Relaxed surfaces of LiRuSb (P4/nmm)

Miller indices refer to the conventional cell with roughly a = 4.3 Å, c = 6.3 Å. A slab's termination, or an adsorbate's site, needn't be the most stable one. Unless it was free, the lattice is the bulk crystal's, which may come from another functional.

A (001) slab (4 Li, 4 Ru and 4 Sb atoms), relaxed in r2SCAN:
12
Lattice="4.2274 0 0 0 4.2274 0 0 0 24.6438" pbc="T T F"
Li 1.057 1.057 7.321
Sb 3.171 3.171 7.606
Ru 3.171 1.057 9.132
Ru 1.057 3.171 9.132
Sb 1.057 1.057 10.655
Li 3.171 3.171 11.045
Li 1.057 1.057 13.599
Sb 3.171 3.171 13.989
Ru 3.171 1.057 15.512
Ru 1.057 3.171 15.512
Sb 1.057 1.057 17.038
Li 3.171 3.171 17.323

A (001) slab with H added as an adsorbate (1 H, 16 Li, 16 Ru and 16 Sb atoms), relaxed in r2SCAN with the first 24 atoms held:
49
Lattice="8.4548 0 0 0 8.4548 0 0 0 24.6438" pbc="T T F"
Li 1.057 1.057 6.071
Li 5.284 1.057 6.071
Li 1.057 5.284 6.071
Li 5.284 5.284 6.071
Sb 3.171 3.171 6.356
Sb 7.398 3.171 6.356
Sb 3.171 7.398 6.356
Sb 7.398 7.398 6.356
Ru 3.171 1.057 7.882
Ru 7.398 1.057 7.882
Ru 1.057 3.171 7.882
Ru 5.284 3.171 7.882
Ru 3.171 5.284 7.882
Ru 7.398 5.284 7.882
Ru 1.057 7.398 7.882
Ru 5.284 7.398 7.882
Sb 1.057 1.057 9.405
Sb 5.284 1.057 9.405
Sb 1.057 5.284 9.405
Sb 5.284 5.284 9.405
Li 3.171 3.171 9.795
Li 7.398 3.171 9.795
Li 3.171 7.398 9.795
Li 7.398 7.398 9.795
Li 1.057 1.079 12.336
Li 5.284 1.068 12.333
Li 1.057 5.262 12.336
Li 5.284 5.273 12.333
Sb 3.202 7.398 12.675
Sb 7.367 7.398 12.675
Sb 3.149 3.171 12.778
Sb 7.42 3.171 12.778
Ru 1.057 7.398 14.121
Ru 3.17 1.03 14.243
Ru 7.398 1.03 14.243
Ru 5.284 3.171 14.231
Ru 3.17 5.311 14.243
Ru 7.398 5.311 14.243
Ru 5.284 7.398 14.233
Ru 1.057 3.171 14.428
Sb 1.057 0.909 15.776
Sb 5.284 1.052 15.761
Sb 5.284 5.289 15.761
Sb 1.057 5.432 15.776
H 1.057 3.171 16.029
Li 3.222 3.171 16.02
Li 7.346 3.171 16.02
Li 3.215 7.398 16.058
Li 7.354 7.398 16.058

A (001) slab with H added as an adsorbate (1 H, 16 Li, 16 Ru and 16 Sb atoms), relaxed in r2SCAN with the first 24 atoms held:
49
Lattice="8.4548 0 0 0 8.4548 0 0 0 24.6438" pbc="T T F"
Li 1.057 1.057 6.071
Li 5.284 1.057 6.071
Li 1.057 5.284 6.071
Li 5.284 5.284 6.071
Sb 3.171 3.171 6.356
Sb 7.398 3.171 6.356
Sb 3.171 7.398 6.356
Sb 7.398 7.398 6.356
Ru 3.171 1.057 7.882
Ru 7.398 1.057 7.882
Ru 1.057 3.171 7.882
Ru 5.284 3.171 7.882
Ru 3.171 5.284 7.882
Ru 7.398 5.284 7.882
Ru 1.057 7.398 7.882
Ru 5.284 7.398 7.882
Sb 1.057 1.057 9.405
Sb 5.284 1.057 9.405
Sb 1.057 5.284 9.405
Sb 5.284 5.284 9.405
Li 3.171 3.171 9.795
Li 7.398 3.171 9.795
Li 3.171 7.398 9.795
Li 7.398 7.398 9.795
Li 5.284 1.057 12.304
Li 1.057 5.284 12.304
Li 5.284 5.284 12.341
Li 1.057 1.057 12.353
Sb 3.168 3.168 12.735
Sb 7.401 3.168 12.735
Sb 3.168 7.401 12.735
Sb 7.401 7.401 12.735
Ru 5.284 3.156 14.233
Ru 3.156 5.284 14.233
Ru 7.413 5.284 14.233
Ru 5.284 7.413 14.233
Ru 3.207 1.057 14.265
Ru 7.362 1.057 14.265
Ru 1.057 3.207 14.265
Ru 1.057 7.362 14.265
Sb 1.057 1.057 15.643
Sb 5.284 5.284 15.743
Sb 5.284 1.057 15.811
Sb 1.057 5.284 15.811
Li 3.205 3.205 16.009
Li 7.363 3.205 16.009
Li 3.205 7.363 16.009
Li 7.363 7.363 16.009
H 1.057 1.057 17.383

A (001) slab with CH3 added as an adsorbate (1 C, 3 H, 16 Li, 16 Ru and 16 Sb atoms), relaxed in r2SCAN with the first 24 atoms held:
52
Lattice="8.4548 0 0 0 8.4548 0 0 0 24.6438" pbc="T T F"
Li 1.057 1.057 6.071
Li 5.284 1.057 6.071
Li 1.057 5.284 6.071
Li 5.284 5.284 6.071
Sb 3.171 3.171 6.356
Sb 7.398 3.171 6.356
Sb 3.171 7.398 6.356
Sb 7.398 7.398 6.356
Ru 3.171 1.057 7.882
Ru 7.398 1.057 7.882
Ru 1.057 3.171 7.882
Ru 5.284 3.171 7.882
Ru 3.171 5.284 7.882
Ru 7.398 5.284 7.882
Ru 1.057 7.398 7.882
Ru 5.284 7.398 7.882
Sb 1.057 1.057 9.405
Sb 5.284 1.057 9.405
Sb 1.057 5.284 9.405
Sb 5.284 5.284 9.405
Li 3.171 3.171 9.795
Li 7.398 3.171 9.795
Li 3.171 7.398 9.795
Li 7.398 7.398 9.795
Li 5.286 1.056 12.302
Li 1.057 5.282 12.302
Li 5.285 5.282 12.34
Li 1.057 1.055 12.357
Sb 3.167 3.166 12.737
Sb 7.403 3.164 12.739
Sb 3.168 7.4 12.735
Sb 7.401 7.401 12.737
Ru 5.284 3.155 14.233
Ru 3.156 5.283 14.233
Ru 7.413 5.283 14.233
Ru 5.284 7.411 14.233
Ru 3.206 1.055 14.268
Ru 7.363 1.055 14.272
Ru 1.058 3.204 14.272
Ru 1.058 7.361 14.267
Sb 1.059 1.054 15.652
Sb 5.284 5.283 15.744
Sb 5.283 1.056 15.815
Sb 1.057 5.284 15.815
Li 3.211 3.212 15.989
Li 7.358 3.21 15.989
Li 3.213 7.354 15.992
Li 7.355 7.356 15.991
C 1.082 1.027 17.854
H 0.87 0.016 18.202
H 2.067 1.329 18.207
H 0.329 1.71 18.246
